Relaxed point defects in K2ZnO2 (Ibam)

Each is one defect in a periodic cell, named by the atoms that it adds and removes. Nearby atoms may have rearranged, and its site needn't be the most stable one. Unless it was free, the lattice is the bulk crystal's, which may come from another functional.

One Zn vacancy (K24O24Zn11, net moment 2 μB), relaxed in r2SCAN:
59
Lattice="8.9271 -5.2188 -2.6867 8.9271 5.2188 2.6867 0 10.4377 16.1202" pbc="T T T"
O 4.824 -0.978 0.003
O 10.764 -1.016 -0.006
K 8.117 -1.525 0.072
Zn 5.901 0 1.343
Zn 11.858 0 1.343
K 1.799 1.45 2.345
O 7.792 4.122 2.38
K 8.117 1.525 2.615
K 5.052 3.604 2.631
O 7.059 -0.976 2.677
O 4.824 0.978 2.683
O 10.764 1.016 2.692
K 13.979 1.615 2.742
K 10.726 3.769 3.029
K 7.2 3.76 4.987
O 7.046 1.037 5.385
K 9.757 1.509 5.448
K 0.811 3.555 5.366
O 4.028 4.221 5.353
K 12.751 3.59 5.485
O 10.038 4.112 5.653
O 7.792 6.315 5.68
Zn 2.925 5.202 6.706
Zn 14.913 5.244 6.716
Zn 8.931 5.218 6.763
K 5.242 3.609 7.692
K 12.675 6.819 7.804
O 13.824 4.211 8.027
O 4.069 6.195 8.007
O 7.824 4.24 8.11
O 10.073 6.179 8.095
K 11.168 3.62 8.161
K 6.687 6.803 8.176
Zn 3.083 5.219 9.403
Zn 8.947 5.219 9.403
Zn 14.833 5.219 9.403
K 11.168 6.818 10.646
O 10.073 4.259 10.712
O 7.824 6.198 10.697
K 17.004 6.844 10.71
O 13.824 6.226 10.779
K 8.077 8.812 10.784
O 10.802 9.448 10.773
K 5.242 6.828 11.115
Zn 8.931 5.219 12.044
O 10.038 6.325 13.154
K 12.751 6.848 13.322
K 15.614 8.853 13.318
K 9.757 8.928 13.358
O 7.046 9.401 13.422
O 10.802 11.427 13.407
O 12.996 9.461 13.487
K 3.748 8.838 13.69
K 7.2 6.678 13.82
Zn 5.986 10.413 14.778
Zn 11.852 10.455 14.787
O 7.059 11.414 16.13
O 12.955 11.436 16.141
K 9.738 12.101 16.127
